Relaxed structures from a DFT study of Mo on Ge's site in GeSi3 (P-4m2)

They can include metastable forms and reference structures, such as a clean host or a free molecule. Learned potentials proposed many of the starting structures, and made any amorphous part.

A periodic cell (Ge11MoSi36, net moment 2 μB), relaxed in DD-RSH-CAM:
48
Lattice="-3.8855 -7.7711 -5.4926 3.8855 -7.7711 5.4926 -7.7711 3.8855 5.4926" pbc="T T T"
Mo -3.879 -7.758 -5.439
Si -1.933 -9.723 -2.734
Si -5.848 -5.82 -2.731
Si -1.947 -11.669 -1.409
Si -5.821 -7.77 -1.407
Si -1.934 -7.764 -1.421
Si -5.848 -3.883 -1.393
Si -1.948 -3.87 -1.399
Ge -3.87 -7.763 -0.008
Ge -0.002 -7.774 0.001
Ge -7.801 -3.88 0.009
Ge -3.89 -3.885 0.005
Si -3.875 -9.704 1.39
Si -0.001 -9.73 1.391
Si -7.776 -5.832 1.399
Si -3.881 -5.829 1.403
Si 0.003 -5.819 1.387
Si -0.004 -1.984 1.45
Si -7.773 -1.934 1.399
Si -3.884 -1.942 1.399
Si -0.001 -13.543 1.459
Si -5.821 -9.705 2.723
Si -1.939 -9.722 2.745
Si -5.831 -5.833 2.739
Si -1.934 -5.827 2.742
Si -5.828 -1.942 2.738
Si -1.961 -1.953 2.766
Si -9.697 -1.922 2.756
Si -5.838 -11.656 4.046
Si -5.813 -7.778 4.069
Si -1.928 -7.776 4.073
Si 1.958 -7.777 4.054
Si -5.835 -3.888 4.073
Si -1.961 -3.897 4.096
Si -5.816 0.002 4.067
Ge -7.766 -7.789 5.46
Ge -3.873 -7.774 5.479
Ge 0.023 -7.778 5.482
Ge -3.902 -3.898 5.499
Ge -0.003 -3.884 5.492
Ge -7.765 0.022 5.463
Ge -3.882 -0.003 5.49
Si -3.892 -5.842 6.891
Si 0 -5.835 6.881
Si -3.889 -1.947 6.887
Si -5.834 -5.846 8.223
Si -1.94 -5.838 8.217
Si -5.831 -1.933 8.222

A periodic cell (Ge11MoSi36, charge -1, net moment 1 μB), relaxed in DD-RSH-CAM:
48
Lattice="-3.8855 -7.7711 -5.4926 3.8855 -7.7711 5.4926 -7.7711 3.8855 5.4926" pbc="T T T"
Si -1.941 -9.73 -2.734
Si -5.83 -5.818 -2.741
Si -1.933 -11.672 -1.403
Si -5.824 -7.767 -1.416
Si -1.932 -7.765 -1.43
Si -5.831 -3.882 -1.398
Si -1.924 -3.875 -1.4
Ge -0.001 -11.712 0.01
Ge -7.765 -7.774 0.001
Ge -3.87 -7.762 -0.014
Ge -0.01 -7.772 0.007
Ge -7.779 -3.881 -0.003
Ge -3.875 -3.882 0.001
Si 0.009 -13.653 1.437
Si -3.879 -9.699 1.392
Si -0.002 -9.736 1.377
Si -7.778 -5.828 1.402
Si -3.884 -5.828 1.405
Si 0.001 -5.812 1.377
Si -7.771 -1.94 1.401
Si -3.883 -1.939 1.399
Si 0 -1.889 1.43
Si -5.82 -9.703 2.735
Si -1.936 -9.715 2.744
Si 1.929 -9.743 2.728
Si -5.835 -5.836 2.747
Si -1.934 -5.829 2.742
Si 1.927 -5.819 2.735
Si -5.827 -1.936 2.743
Si -9.7 -1.922 2.754
Si -1.948 -1.949 2.757
Si 1.942 -7.788 4.04
Si -5.835 -11.651 4.061
Si -5.834 -7.777 4.084
Si -1.944 -7.774 4.081
Si -5.839 -3.885 4.078
Si -1.961 -3.893 4.092
Si -5.823 0.005 4.079
Ge -3.887 -7.77 5.489
Ge 0.012 -7.775 5.473
Ge -3.9 -3.895 5.506
Ge -0.001 -3.884 5.492
Ge -7.762 0.05 5.499
Si -3.889 -5.839 6.904
Si 0.003 -5.839 6.884
Si -3.891 -1.944 6.899
Si -1.931 -5.833 8.23
Mo -3.898 -3.881 10.954

A periodic cell (Ge11MoSi36, charge -2), relaxed in DD-RSH-CAM:
48
Lattice="-3.8855 -7.7711 -5.4926 3.8855 -7.7711 5.4926 -7.7711 3.8855 5.4926" pbc="T T T"
Si -1.953 -9.745 -2.739
Si -5.816 -5.827 -2.741
Si -1.942 -5.803 -2.742
Si -1.928 -11.688 -1.418
Si -5.826 -7.779 -1.421
Si -1.928 -7.772 -1.445
Si -5.841 -3.899 -1.39
Si -1.92 -3.878 -1.405
Ge 0.001 -11.738 0
Ge -3.863 -7.775 -0.026
Ge -0.016 -7.784 0.005
Ge -7.795 -3.887 -0.002
Ge -3.872 -3.89 -0.001
Si 0.012 -13.683 1.412
Si -0.001 -9.761 1.36
Si -3.876 -9.711 1.382
Si -7.786 -5.84 1.401
Si -3.882 -5.842 1.4
Si 0.004 -5.811 1.361
Si -3.869 -1.951 1.407
Si -7.78 -1.949 1.402
Si 0.011 -1.862 1.392
Si -5.81 -9.741 2.734
Si -1.932 -9.735 2.74
Si 1.919 -9.748 2.72
Si -5.838 -5.851 2.742
Si -1.928 -5.841 2.74
Si 1.923 -5.841 2.724
Si -5.826 -1.947 2.738
Si -1.92 -1.97 2.756
Si 1.955 -7.8 4.047
Si -5.873 -11.676 4.094
Si -5.836 -7.801 4.068
Si -1.935 -7.791 4.079
Si -5.839 -3.898 4.076
Si -1.959 -3.907 4.097
Si -5.826 -0.001 4.069
Ge -3.888 -7.785 5.479
Ge 0.026 -7.795 5.47
Mo 3.851 -7.762 5.454
Ge -3.899 -3.915 5.508
Ge 0.01 -3.904 5.489
Ge -3.881 -0.015 5.488
Ge -7.762 0.057 5.497
Si -3.89 -5.86 6.904
Si 0.011 -5.86 6.882
Si -3.889 -1.955 6.896
Si -1.922 -5.834 8.223

A periodic cell (Ge11MoSi36, charge +2), relaxed in DD-RSH-CAM:
48
Lattice="-3.8855 -7.7711 -5.4926 3.8855 -7.7711 5.4926 -7.7711 3.8855 5.4926" pbc="T T T"
Si -5.739 -5.916 -2.868
Si -5.766 -3.956 -1.507
Si -2.02 -3.975 -1.505
Si -5.83 -7.755 -1.406
Si -1.942 -7.759 -1.403
Si -1.913 -11.665 -1.333
Ge -3.888 -11.64 0.018
Ge 0.007 -7.755 0.011
Ge -7.774 -7.748 0.006
Ge -3.883 -7.745 -0.006
Ge -7.665 -3.891 -0.002
Ge -3.891 -3.894 -0.013
Si 0.001 -14.095 1.069
Si -3.844 -9.687 1.387
Si 0.046 -9.717 1.448
Si -7.758 -5.822 1.414
Si -3.891 -5.82 1.409
Si -0.016 -5.745 1.396
Si -3.895 -1.954 1.397
Si -7.765 -1.941 1.397
Si -0.015 -1.936 1.593
Si -9.792 -2.06 2.593
Si -1.916 -9.723 2.746
Si -5.805 -9.616 2.685
Si -1.949 -5.814 2.743
Si -5.833 -1.94 2.744
Si 2.009 -9.714 2.843
Si -9.651 -5.84 2.81
Si -5.824 -5.808 2.762
Si -2.019 -1.954 2.814
Si -1.948 -7.763 4.064
Si -5.826 -7.746 4.106
Si -5.831 -3.869 4.093
Si -1.951 -3.913 4.118
Si -5.811 0.008 4.076
Si -5.763 -11.45 4.163
Si 1.869 -7.589 4.195
Mo -7.766 3.133 5
Ge -7.823 0.089 5.37
Ge -3.878 -7.768 5.496
Ge -3.896 -3.877 5.508
Ge -7.726 -7.919 5.551
Ge -0.102 -7.722 5.593
Si -3.897 -5.815 6.911
Si -3.883 -1.929 6.888
Si -0.027 -5.75 6.991
Si -5.83 -1.851 8.201
Si -2.03 -5.782 8.326

A periodic cell (Ge11MoSi36, charge +2, net moment 2 μB), relaxed in DD-RSH-CAM:
48
Lattice="-3.8855 -7.7711 -5.4926 3.8855 -7.7711 5.4926 -7.7711 3.8855 5.4926" pbc="T T T"
Mo -3.897 -7.747 -5.451
Si -5.84 -5.814 -2.736
Si -1.939 -11.662 -1.393
Si -5.829 -7.77 -1.404
Si -1.924 -7.767 -1.414
Si -5.842 -3.883 -1.387
Si -1.939 -3.879 -1.391
Ge -3.867 -7.772 -0.044
Ge -7.788 -3.88 -0.011
Ge -3.883 -3.882 -0.019
Si -3.87 -9.702 1.414
Si 0.001 -9.712 1.403
Si -7.775 -5.833 1.42
Si -3.88 -5.83 1.424
Si -0.002 -5.824 1.4
Si 0 -1.995 1.442
Si -7.777 -1.94 1.416
Si -3.883 -1.945 1.423
Si 0.001 -13.523 1.461
Si -5.817 -9.711 2.716
Si -1.932 -9.716 2.733
Si -9.706 -5.845 2.744
Si -5.826 -5.835 2.726
Si -1.934 -5.833 2.732
Si -9.7 -1.923 2.744
Si -5.829 -1.943 2.723
Si -1.954 -1.959 2.751
Si -5.819 -11.662 4.049
Si 1.929 -7.777 4.045
Si -5.831 -7.776 4.083
Si -1.942 -7.78 4.09
Si -5.833 -3.885 4.093
Si -1.956 -3.893 4.11
Si -5.832 -0.005 4.078
Ge -7.767 -7.761 5.47
Ge -3.886 -7.77 5.458
Ge 0.012 -7.771 5.47
Ge -7.768 -3.884 5.486
Ge -3.897 -3.9 5.479
Ge 0.003 -3.891 5.474
Ge -7.767 -0.001 5.467
Ge -3.89 -0.005 5.458
Si -3.891 -5.849 6.914
Si 0.007 -5.839 6.911
Si -3.89 -1.933 6.912
Si -5.834 -5.845 8.214
Si -1.935 -5.838 8.212
Si -5.837 -1.933 8.212
